Relaxed structures: NbPtPd4

In NbPtPd4, a fraction x of the Pd atoms was replaced by Ag. Every composition used one cell of 12 atoms with 8 of these sites, and the atoms and the lattice relaxed.

NbPtPd4 (Cmmm), relaxed in PBEsol (our DFT code):
{"group": "Cmmm", "cell": {"a": 3.914, "b": 11.62, "c": 3.948}, "sites": [["Nb", "2a", 0, 0, 0], ["Pd", "4i", 0, 0.3386, 0], ["Pd", "4j", 0, 0.1652, 0.5], ["Pt", "2c", 0, 0.5, 0.5]]}

NbPtPd4 (Cmmm), relaxed in optB88-vdW (VASP):
{"group": "Cmmm", "cell": {"a": 3.975, "b": 11.795, "c": 4.007}, "sites": [["Nb", "2a", 0, 0, 0], ["Pd", "4i", 0, 0.3388, 0], ["Pd", "4j", 0, 0.1652, 0.5], ["Pt", "2c", 0, 0.5, 0.5]]}

NbPtPd4 (started in Cmmm), relaxed in r2SCAN+rVV10+SOC (our DFT code):
{"group": "P2/m", "cell": {"a": 3.926, "b": 3.962, "c": 6.145, "beta": 108.62}, "sites": [["Nb", "1a", 0, 0, 0], ["Pd", "2m", 0.3387, 0, 0.6774], ["Pd", "2n", 0.165, 0.5, 0.3302], ["Pt", "1e", 0.5, 0.5, 0]]}

NbPtPd4 (Cmmm), relaxed in HSEsol (our DFT code):
{"group": "Cmmm", "cell": {"a": 3.901, "b": 11.574, "c": 3.931}, "sites": [["Nb", "2a", 0, 0, 0], ["Pd", "4i", 0, 0.3398, 0], ["Pd", "4j", 0, 0.1648, 0.5], ["Pt", "2c", 0, 0.5, 0.5]]}

NbPtPd4 (Cmmm), relaxed in HSE06 (our DFT code):
{"group": "Cmmm", "cell": {"a": 3.933, "b": 11.695, "c": 3.966}, "sites": [["Nb", "2a", 0, 0, 0], ["Pd", "4i", 0, 0.3405, 0], ["Pd", "4j", 0, 0.1643, 0.5], ["Pt", "2c", 0, 0.5, 0.5]]}

NbPtPd4 (started in Cmmm), relaxed in vdW-DF2 (SIESTA):
{"group": "P2/m", "cell": {"a": 4.094, "b": 4.127, "c": 6.447, "beta": 108.5}, "sites": [["Nb", "1a", 0, 0, 0], ["Pd", "2m", 0.3413, 0, 0.6822], ["Pd", "2n", 0.1636, 0.5, 0.3274], ["Pt", "1e", 0.5, 0.5, 0]]}

Nb2Pt2Ag3Pd5 (Cm), relaxed in PBEsol (our DFT code):
{"group": "Cm", "cell": {"a": 7.956, "b": 7.666, "c": 6.391, "beta": 108.14}, "sites": [["Ag", "2a", 0.1658, 0, 0.6629], ["Ag", "2a", 0.3329, 0.5, 0.3359], ["Ag", "2a", 0.3348, 0, 0.3354], ["Nb", "2a", 0.0055, 0.5, 0.9925], ["Nb", "2a", 0.491, 0.5, 0.9938], ["Pd", "2a", 0.1711, 0.5, 0.6836], ["Pd", "4b", 0.0809, 0.2523, 0.3239], ["Pd", "4b", 0.419, 0.2502, 0.6756], ["Pt", "4b", 0.2496, 0.2462, 0.9984]]}

Nb2Pt2Ag3Pd5 (Cm), relaxed in HSEsol (our DFT code):
{"group": "Cm", "cell": {"a": 7.973, "b": 7.565, "c": 6.414, "beta": 108.11}, "sites": [["Ag", "2a", 0.1656, 0, 0.6615], ["Ag", "2a", 0.333, 0.5, 0.3373], ["Ag", "2a", 0.3356, 0, 0.3372], ["Nb", "2a", 0.0079, 0.5, 0.991], ["Nb", "2a", 0.4874, 0.5, 0.9918], ["Pd", "2a", 0.1714, 0.5, 0.6852], ["Pd", "4b", 0.0801, 0.2521, 0.3205], ["Pd", "4b", 0.4197, 0.2506, 0.6783], ["Pt", "4b", 0.2499, 0.244, 0.9992]]}

Nb2Pt2Ag3Pd5 (Cm), relaxed in HSE06 (our DFT code):
{"group": "Cm", "cell": {"a": 8.063, "b": 7.605, "c": 6.504, "beta": 108.06}, "sites": [["Ag", "2a", 0.1655, 0, 0.661], ["Ag", "2a", 0.3329, 0.5, 0.3379], ["Ag", "2a", 0.3359, 0, 0.3378], ["Nb", "2a", 0.0089, 0.5, 0.9904], ["Nb", "2a", 0.486, 0.5, 0.9911], ["Pd", "2a", 0.1717, 0.5, 0.6866], ["Pd", "4b", 0.0794, 0.252, 0.3178], ["Pd", "4b", 0.4202, 0.2506, 0.6804], ["Pt", "4b", 0.2499, 0.2432, 0.9994]]}

Nb2Pt2Ag5Pd3 (Cm), relaxed in PBEsol (our DFT code):
{"group": "Cm", "cell": {"a": 7.941, "b": 7.642, "c": 6.549, "beta": 107.65}, "sites": [["Ag", "2a", 0.3351, 0.5, 0.3404], ["Ag", "4b", 0.0832, 0.2495, 0.3329], ["Ag", "4b", 0.4162, 0.2473, 0.6647], ["Nb", "4b", 0.2484, 0.2445, 0.9938], ["Pd", "2a", 0.1689, 0.5, 0.6799], ["Pd", "2a", 0.1718, 0, 0.6828], ["Pd", "2a", 0.3288, 0, 0.3153], ["Pt", "2a", 0.0053, 0.5, 0.0013], ["Pt", "2a", 0.4945, 0.5, 0.9976]]}

Nb2Pt2Ag5Pd3 (Cm), relaxed in optB88-vdW (VASP):
{"group": "Cm", "cell": {"a": 8.096, "b": 7.673, "c": 6.725, "beta": 107.6}, "sites": [["Ag", "2a", 0.3353, 0.5, 0.3426], ["Ag", "4b", 0.0837, 0.2488, 0.3344], ["Ag", "4b", 0.4155, 0.2457, 0.6628], ["Nb", "4b", 0.2484, 0.246, 0.9934], ["Pd", "2a", 0.1696, 0.5, 0.6798], ["Pd", "2a", 0.1712, 0, 0.6859], ["Pd", "2a", 0.3284, 0, 0.3112], ["Pt", "2a", 0.0069, 0.5, 0.0019], ["Pt", "2a", 0.4933, 0.5, 0.9975]]}

Nb2Pt2Ag5Pd3 (Cm), relaxed in r2SCAN+rVV10+SOC (our DFT code):
{"group": "Cm", "cell": {"a": 7.988, "b": 7.601, "c": 6.621, "beta": 107.6}, "sites": [["Ag", "2a", 0.3352, 0.5, 0.3417], ["Ag", "4b", 0.0836, 0.2491, 0.3345], ["Ag", "4b", 0.4157, 0.2465, 0.663], ["Nb", "4b", 0.2484, 0.2454, 0.9936], ["Pd", "2a", 0.1692, 0.5, 0.6794], ["Pd", "2a", 0.1713, 0, 0.6833], ["Pd", "2a", 0.3288, 0, 0.314], ["Pt", "2a", 0.006, 0.5, 0.0016], ["Pt", "2a", 0.4939, 0.5, 0.9976]]}

Nb2Pt2Ag5Pd3 (Cm), relaxed in HSEsol (our DFT code):
{"group": "Cm", "cell": {"a": 7.96, "b": 7.515, "c": 6.612, "beta": 107.52}, "sites": [["Ag", "2a", 0.3351, 0.5, 0.3417], ["Ag", "4b", 0.0834, 0.249, 0.3338], ["Ag", "4b", 0.4159, 0.2459, 0.6636], ["Nb", "4b", 0.2482, 0.2458, 0.9928], ["Pd", "2a", 0.1702, 0.5, 0.6816], ["Pd", "2a", 0.1717, 0, 0.6869], ["Pd", "2a", 0.3277, 0, 0.3098], ["Pt", "2a", 0.0063, 0.5, 0.0019], ["Pt", "2a", 0.4939, 0.5, 0.9977]]}

Nb2Pt2Ag5Pd3 (Cm), relaxed in HSE06 (our DFT code):
{"group": "Cm", "cell": {"a": 8.128, "b": 7.453, "c": 6.78, "beta": 107.8}, "sites": [["Ag", "2a", 0.3348, 0.5, 0.3433], ["Ag", "4b", 0.0841, 0.2473, 0.3344], ["Ag", "4b", 0.4149, 0.2433, 0.6629], ["Nb", "4b", 0.2485, 0.2483, 0.9921], ["Pd", "2a", 0.1705, 0, 0.6936], ["Pd", "2a", 0.1712, 0.5, 0.6826], ["Pd", "2a", 0.3277, 0, 0.3016], ["Pt", "2a", 0.009, 0.5, 0.0023], ["Pt", "2a", 0.4919, 0.5, 0.9976]]}

NbPtAg3Pd (Pm), relaxed in r2SCAN (our DFT code):
{"group": "Pm", "cell": {"a": 3.993, "b": 3.806, "c": 6.795, "beta": 106.98}, "sites": [["Ag", "1a", 0.3347, 0, 0.6694], ["Ag", "1a", 0.6689, 0, 0.3382], ["Ag", "1b", 0.8316, 0.5, 0.663], ["Nb", "1a", 0.0068, 0, 0.0134], ["Pd", "1b", 0.1566, 0.5, 0.3136], ["Pt", "1b", 0.5014, 0.5, 0.0023]]}

NbPtAg3Pd (Pm), relaxed in PBEsol (our DFT code):
{"group": "Pm", "cell": {"a": 3.952, "b": 3.82, "c": 6.658, "beta": 107.2}, "sites": [["Ag", "1a", 0.3352, 0, 0.6703], ["Ag", "1a", 0.668, 0, 0.3364], ["Ag", "1b", 0.8317, 0.5, 0.6633], ["Nb", "1a", 0.0062, 0, 0.0122], ["Pd", "1b", 0.1575, 0.5, 0.3153], ["Pt", "1b", 0.5014, 0.5, 0.0025]]}

NbPtAg4 (P2/m), relaxed in r2SCAN (our DFT code):
{"group": "P2/m", "cell": {"a": 3.966, "b": 3.834, "c": 6.955, "beta": 106.5}, "sites": [["Ag", "2m", 0.3333, 0, 0.6669], ["Ag", "2n", 0.1667, 0.5, 0.3329], ["Nb", "1a", 0, 0, 0], ["Pt", "1e", 0.5, 0.5, 0]]}

NbPtAg4 (P2/m), relaxed in PBEsol (our DFT code):
{"group": "P2/m", "cell": {"a": 3.957, "b": 3.826, "c": 6.792, "beta": 106.89}, "sites": [["Ag", "2m", 0.334, 0, 0.6682], ["Ag", "2n", 0.1665, 0.5, 0.3327], ["Nb", "1a", 0, 0, 0], ["Pt", "1e", 0.5, 0.5, 0]]}

NbPtAg4 (P2/m), relaxed in HSE06 (our DFT code):
{"group": "P2/m", "cell": {"a": 3.998, "b": 3.797, "c": 7.006, "beta": 106.49}, "sites": [["Ag", "2m", 0.3338, 0, 0.6685], ["Ag", "2n", 0.1662, 0.5, 0.3314], ["Nb", "1a", 0, 0, 0], ["Pt", "1e", 0.5, 0.5, 0]]}
